Relaxed structures: Pca21 HfO2(210) on Pmc21 AlGaN2(100) [wurtzite (11-20)]

1 cell of HfO2(210) on 2 of AlGaN2(100), with [001] along [001]; the film is strained by +1.0% and −3.9% in the plane and +1.4% along its normal. The learned potential PET-MAD placed the film on the substrate, for up to three pairs of terminations. DFT then relaxed up to 6 Å on each side of the interface, with the rest of the substrate held and the rest of the film rigid, and the same atoms of each slab alone.

The interface (24 Al, 24 Ga, 32 Hf, 48 N and 64 O atoms), relaxed in r2SCAN+rVV10:
192
Lattice="5.0877 0 0 0 10.8702 0 0 0 50.4" pbc="T T F"
N 0.616 0.947 6.77
N 3.158 4.485 6.77
N 0.616 6.382 6.77
N 3.158 9.92 6.77
Ga 4.968 4.695 6.95
Ga 4.968 10.13 6.95
Ga 2.424 0.736 6.95
Ga 2.424 6.171 6.95
Al 0.004 1.836 8.278
N 3.204 1.845 8.303
N 0.656 3.588 8.304
Al 2.545 3.597 8.277
Al 0.004 7.271 8.278
N 3.204 7.28 8.303
N 0.656 9.024 8.304
Al 2.545 9.032 8.277
Ga 2.541 0.906 9.903
N 0.579 0.953 9.88
N 3.122 4.481 9.879
Ga 5.083 4.528 9.904
Ga 2.541 6.341 9.903
N 0.579 6.388 9.88
N 3.122 9.916 9.879
Ga 5.083 9.963 9.904
Al 5.086 1.818 11.454
N 3.194 1.85 11.453
N 0.649 3.585 11.453
Al 2.541 3.617 11.454
N 3.194 7.285 11.453
Al 5.086 7.253 11.454
N 0.649 9.02 11.453
Al 2.541 9.052 11.454
N 0.58 0.944 13.022
Ga 2.542 0.915 13.022
N 3.124 4.491 13.022
Ga 5.086 4.52 13.022
N 0.58 6.379 13.022
Ga 2.542 6.35 13.022
N 3.124 9.926 13.022
Ga 5.086 9.955 13.022
Al 0 1.816 14.593
N 3.199 1.854 14.593
N 0.655 3.581 14.593
Al 2.544 3.619 14.593
Al 0 7.251 14.593
N 3.199 7.289 14.593
N 0.655 9.017 14.593
Al 2.544 9.054 14.593
N 0.58 0.944 16.164
Ga 2.542 0.915 16.164
N 3.124 4.491 16.164
Ga 5.086 4.52 16.164
N 0.58 6.379 16.164
Ga 2.542 6.35 16.164
N 3.124 9.926 16.164
Ga 5.086 9.955 16.164
Al 0 1.816 17.735
N 3.199 1.854 17.735
N 0.655 3.581 17.735
Al 2.544 3.619 17.735
Al 0 7.251 17.735
N 3.199 7.289 17.735
N 0.655 9.017 17.735
Al 2.544 9.054 17.735
N 0.59 0.939 19.283
Ga 2.544 0.909 19.301
Ga 0.009 4.528 19.297
N 3.138 4.49 19.323
Ga 2.541 6.346 19.319
N 0.581 6.381 19.298
N 3.113 9.914 19.329
Ga 5.073 9.96 19.284
Al 0.03 1.844 20.832
N 0.609 9.025 20.841
N 3.228 1.839 20.864
N 0.692 3.607 20.853
Al 2.583 3.609 20.911
N 3.166 7.246 20.927
Al 5.063 7.253 20.855
Al 2.499 9.023 20.901
Ga 2.569 0.867 22.421
N 0.635 0.985 22.37
Ga 0.06 4.544 22.433
N 0.558 6.403 22.437
Ga 5.007 10.013 22.375
Ga 2.521 6.282 22.547
N 3.017 9.88 22.523
N 3.211 4.408 22.562
Al 4.872 7.402 23.836
Al 0.161 1.96 23.891
N 0.867 3.697 23.944
N 0.363 9.132 23.938
N 3.413 1.603 24.017
Al 2.167 8.897 24.01
Al 2.688 3.298 24.065
N 3.038 7.268 24.104
O 0.67 0.997 25.345
O 0.208 6.76 25.469
Hf 3.992 10.811 25.501
Hf 1.116 5.007 25.817
O 2.569 9.281 25.784
O 2.503 3.422 26.004
O 5.007 3.408 26.284
Hf 3.704 7.639 26.514
O 2.906 5.763 26.626
O 4.929 9.374 26.584
O 3.173 0.961 26.975
Hf 1.211 2.025 27.04
Hf 3.712 4.139 27.709
O 0.476 5.222 27.754
Hf 1.141 9.379 28.097
O 0.57 0.455 28.155
O 2.429 7.735 28.366
O 4.945 7.679 28.363
O 2.444 2.674 28.667
O 4.986 2.755 28.709
O 3.047 10.03 28.938
Hf 3.758 1.03 29.036
O 3.088 5.256 29.318
Hf 1.188 6.271 29.314
Hf 3.71 8.398 30.043
O 0.506 9.447 30.057
Hf 1.184 2.808 30.408
O 0.524 4.686 30.465
O 4.996 1.139 30.737
O 2.473 1.102 30.833
O 5.014 6.994 30.9
O 2.451 6.916 31.031
O 3.027 3.438 31.306
Hf 3.748 5.298 31.349
O 3.062 9.488 31.661
Hf 1.19 10.54 31.651
Hf 3.734 1.833 32.429
O 0.517 2.883 32.42
Hf 1.204 7.076 32.731
O 0.486 8.935 32.774
O 4.996 5.455 33.05
O 5.014 0.399 33.249
O 2.473 5.377 33.183
O 2.451 0.322 33.381
O 3.027 7.714 33.655
Hf 3.748 9.573 33.699
O 3.062 2.893 34.01
Hf 1.19 3.945 34
Hf 3.734 6.108 34.779
O 0.517 7.158 34.77
Hf 1.204 0.481 35.081
O 0.486 2.341 35.123
O 4.996 9.73 35.399
O 2.473 9.653 35.532
O 5.014 4.675 35.599
O 2.451 4.598 35.73
O 3.027 1.12 36.005
Hf 3.748 2.979 36.048
Hf 1.19 8.221 36.35
O 3.062 7.169 36.36
O 0.517 0.564 37.119
Hf 3.734 10.384 37.128
Hf 1.204 4.757 37.43
O 0.486 6.616 37.473
O 4.996 3.136 37.749
O 2.473 3.059 37.882
O 5.014 8.951 37.948
O 2.451 8.873 38.08
O 2.981 5.394 38.413
Hf 3.737 7.23 38.407
O 3.105 0.505 38.747
Hf 1.273 1.568 38.695
Hf 3.788 3.745 39.435
O 0.424 4.912 39.484
Hf 1.133 8.993 39.732
O 0.501 10.865 39.769
O 4.917 7.457 40.12
O 0.034 2.358 40.22
O 2.408 7.377 40.284
O 2.589 2.213 40.402
Hf 3.993 0.706 40.901
O 2.668 9.837 41.012
O 2.787 4.602 41.098
Hf 1.064 5.965 41.16
O 0.148 9.338 41.781
Hf 3.586 8.047 41.995
Hf 1.528 2.631 42.113
O 0.251 4.23 42.171
O 0.286 1.097 42.504
O 2.832 1.01 42.596
O 4.865 6.637 42.615
O 2.348 6.494 42.736
Hf 1.616 10.334 42.732
Hf 3.598 4.951 42.898
O 2.812 9.041 43.548
O 2.534 3.496 43.62

The strained slab of Pca21 HfO2(210) alone (32 Hf and 64 O atoms), relaxed in r2SCAN+rVV10:
96
Lattice="5.0877 0 0 0 10.8702 0 0 0 32" pbc="T T F"
O 0.255 1.037 6.847
O 5.051 6.58 6.772
Hf 1.042 5.129 7.471
O 4.88 3.593 7.646
Hf 4.157 10.605 7.657
O 2.312 3.443 7.777
O 0.286 9.062 7.805
O 2.827 8.978 7.904
O 2.773 5.856 8.228
Hf 4.066 7.44 8.289
Hf 1.03 2.037 8.39
O 2.693 0.748 8.611
Hf 3.598 4.121 9.224
O 0.235 5.485 9.282
O 0.12 0.243 9.382
Hf 1.439 9.377 9.495
O 0.033 7.869 10.005
O 4.935 2.71 10.092
O 2.566 7.718 10.178
O 2.358 2.628 10.266
Hf 3.665 1.092 10.648
O 3.048 10.083 10.618
O 2.967 5.171 10.909
Hf 1.231 6.33 10.95
Hf 3.805 8.503 11.694
O 0.564 9.569 11.651
Hf 1.187 2.851 11.977
O 0.435 4.682 11.982
O 4.988 1.227 12.275
O 2.467 1.12 12.446
O 5.009 7.012 12.512
O 2.446 6.935 12.644
O 3.021 3.457 12.918
Hf 3.742 5.316 12.962
O 3.056 9.507 13.273
Hf 1.185 10.559 13.264
Hf 3.728 1.851 14.042
O 0.512 2.901 14.033
Hf 1.198 7.094 14.344
O 0.48 8.954 14.387
O 4.991 5.473 14.662
O 2.467 5.396 14.795
O 5.009 0.418 14.862
O 2.446 0.341 14.993
O 3.021 7.733 15.268
Hf 3.742 9.592 15.311
O 3.056 2.912 15.623
Hf 1.185 3.964 15.613
Hf 3.728 6.127 16.391
O 0.512 7.177 16.382
Hf 1.198 0.5 16.693
O 0.48 2.359 16.736
O 4.991 9.749 17.012
O 2.467 9.672 17.145
O 5.009 4.694 17.211
O 2.446 4.616 17.343
O 3.021 1.138 17.617
Hf 3.742 2.998 17.661
O 3.056 7.188 17.972
Hf 1.185 8.24 17.962
O 0.512 0.582 18.732
Hf 3.728 10.403 18.741
Hf 1.198 4.776 19.043
O 0.48 6.635 19.085
O 4.991 3.154 19.361
O 2.467 3.077 19.494
O 5.009 8.969 19.561
O 2.446 8.892 19.692
O 2.975 5.413 20.026
Hf 3.732 7.249 20.02
Hf 1.268 1.587 20.308
O 3.1 0.523 20.36
Hf 3.783 3.764 21.048
O 0.419 4.931 21.097
Hf 1.128 9.012 21.344
O 0.496 0.014 21.382
O 4.911 7.475 21.733
O 0.028 2.376 21.833
O 2.403 7.395 21.897
O 2.584 2.232 22.014
Hf 3.987 0.725 22.514
O 2.662 9.856 22.624
O 2.782 4.621 22.71
Hf 1.059 5.983 22.772
O 0.143 9.357 23.393
Hf 3.581 8.066 23.608
Hf 1.522 2.649 23.726
O 0.246 4.249 23.783
O 0.281 1.115 24.117
O 2.826 1.029 24.208
O 4.86 6.655 24.227
O 2.342 6.513 24.349
Hf 1.611 10.353 24.345
Hf 3.592 4.969 24.511
O 2.529 3.515 25.233
O 2.807 9.06 25.161

The interface (24 Al, 24 Ga, 32 Hf, 48 N and 64 O atoms), relaxed in r2SCAN+rVV10:
192
Lattice="5.0877 0 0 0 10.8702 0 0 0 50.4" pbc="T T F"
N 3.234 1.844 6.724
N 0.689 3.591 6.725
N 3.234 7.279 6.724
N 0.689 9.027 6.725
Al 4.994 1.993 6.936
Al 2.449 3.441 6.939
Al 4.994 7.428 6.936
Al 2.449 8.876 6.939
Ga 2.554 0.9 8.241
Ga 0.01 4.534 8.242
Ga 2.554 6.335 8.241
Ga 0.01 9.969 8.242
N 0.597 0.937 8.292
N 3.14 4.497 8.294
N 0.597 6.372 8.292
N 3.14 9.932 8.294
Al 0.003 1.819 9.883
N 3.195 1.842 9.858
N 0.65 3.593 9.858
Al 2.546 3.615 9.884
Al 0.003 7.254 9.883
N 3.195 7.277 9.858
N 0.65 9.028 9.858
Al 2.546 9.05 9.884
N 0.588 0.94 11.436
Ga 2.547 0.913 11.432
Ga 0.003 4.521 11.432
N 3.132 4.494 11.436
Ga 2.547 6.348 11.432
N 0.588 6.375 11.436
N 3.132 9.929 11.436
Ga 0.003 9.956 11.432
Al 0 1.816 13.001
N 3.199 1.854 13.001
N 0.655 3.581 13.001
Al 2.544 3.619 13.001
Al 0 7.251 13.001
N 3.199 7.289 13.001
N 0.655 9.017 13.001
Al 2.544 9.054 13.001
N 0.58 0.944 14.572
Ga 2.542 0.915 14.572
N 3.124 4.491 14.572
Ga 5.086 4.52 14.572
N 0.58 6.379 14.572
Ga 2.542 6.35 14.572
N 3.124 9.926 14.572
Ga 5.086 9.955 14.572
Al 0 1.816 16.143
N 3.199 1.854 16.143
N 0.655 3.581 16.143
Al 2.544 3.619 16.143
Al 0 7.251 16.143
N 3.199 7.289 16.143
N 0.655 9.017 16.143
Al 2.544 9.054 16.143
N 0.58 0.944 17.713
Ga 2.542 0.915 17.713
N 3.124 4.491 17.713
Ga 5.086 4.52 17.713
N 0.58 6.379 17.713
Ga 2.542 6.35 17.713
N 3.124 9.926 17.713
Ga 5.086 9.955 17.713
N 3.182 1.837 19.305
Al 5.075 1.822 19.268
N 0.655 3.586 19.27
Al 2.545 3.612 19.284
Al 0.009 7.259 19.278
N 3.205 7.279 19.301
N 0.651 9.025 19.276
Al 2.541 9.047 19.292
N 0.545 0.951 20.824
Ga 0.023 4.549 20.826
N 3.154 4.48 20.849
N 0.62 6.4 20.838
Ga 5.059 9.965 20.83
Ga 2.5 0.878 20.875
Ga 2.577 6.338 20.883
N 3.103 9.888 20.882
Al 5.016 1.87 22.364
N 0.7 3.618 22.373
Al 2.575 3.561 22.41
Al 0.071 7.291 22.413
N 0.628 9.062 22.416
N 3.108 1.79 22.493
N 3.278 7.231 22.52
Al 2.522 9.01 22.498
Ga 4.861 10.116 23.808
N 0.333 1.047 23.915
Ga 0.155 4.687 23.886
N 0.834 6.489 23.906
Ga 2.168 0.73 23.992
N 3.355 4.281 23.97
Ga 2.696 6.049 23.98
N 2.99 9.902 24.038
O 0.671 3.666 25.424
Hf 4.002 2.612 25.54
O 0.226 9.476 25.55
O 2.598 1.058 25.938
Hf 1.144 7.72 25.86
O 2.494 6.124 26.116
O 5.021 6.122 26.295
O 4.987 1.219 26.606
O 2.93 8.48 26.665
Hf 3.778 10.334 26.651
O 3.202 3.651 27.007
Hf 1.224 4.734 27.081
Hf 3.733 6.833 27.743
O 0.492 7.937 27.795
Hf 1.212 1.223 28.116
O 0.615 3.151 28.221
O 5 10.4 28.408
O 2.481 10.427 28.459
O 2.478 5.358 28.721
O 5.019 5.457 28.738
O 3.105 1.856 28.978
Hf 3.796 3.728 29.077
O 3.11 7.94 29.365
Hf 1.231 8.962 29.366
Hf 3.759 0.236 30.107
O 0.565 1.272 30.103
Hf 1.223 5.499 30.45
O 0.556 7.376 30.511
O 5.03 3.838 30.784
O 2.51 3.795 30.882
O 5.051 9.687 30.949
O 2.488 9.609 31.08
O 3.064 6.131 31.355
Hf 3.785 7.99 31.398
O 3.099 1.31 31.71
Hf 1.227 2.363 31.7
Hf 3.771 4.526 32.478
O 0.554 5.575 32.469
O 0.523 0.758 32.823
Hf 1.241 9.768 32.78
O 5.033 8.147 33.099
O 2.51 8.07 33.232
O 5.051 3.092 33.298
O 2.488 3.015 33.43
Hf 3.785 1.396 33.748
O 3.064 10.407 33.704
Hf 1.227 6.638 34.049
O 3.099 5.586 34.059
Hf 3.771 8.801 34.828
O 0.554 9.851 34.819
Hf 1.241 3.174 35.13
O 0.523 5.033 35.172
O 5.033 1.553 35.448
O 2.51 1.476 35.581
O 5.051 7.368 35.648
O 2.488 7.291 35.779
O 3.064 3.813 36.054
Hf 3.785 5.672 36.097
Hf 1.227 0.044 36.399
O 3.099 9.862 36.409
Hf 3.771 2.207 37.177
O 0.554 3.257 37.168
Hf 1.241 7.45 37.479
O 0.523 9.309 37.522
O 5.033 5.829 37.798
O 2.51 5.752 37.931
O 5.051 0.773 37.997
O 2.488 0.696 38.128
O 3.018 8.087 38.462
Hf 3.774 9.923 38.456
Hf 1.31 4.261 38.744
O 3.142 3.198 38.796
Hf 3.825 6.438 39.484
O 0.461 7.605 39.533
Hf 1.17 0.816 39.781
O 0.538 2.688 39.818
O 4.954 10.149 40.169
O 0.07 5.05 40.27
O 2.445 10.07 40.333
O 2.626 4.906 40.451
Hf 4.03 3.399 40.95
O 2.705 1.66 41.061
O 2.824 7.295 41.146
Hf 1.101 8.658 41.209
O 0.185 1.161 41.83
Hf 3.623 10.74 42.044
Hf 1.565 5.324 42.162
O 0.288 6.923 42.22
O 2.869 3.703 42.645
O 0.323 3.79 42.553
O 4.902 9.329 42.664
Hf 1.653 2.157 42.781
O 2.385 9.187 42.785
Hf 3.635 7.644 42.947
O 2.849 0.864 43.597
O 2.571 6.189 43.669
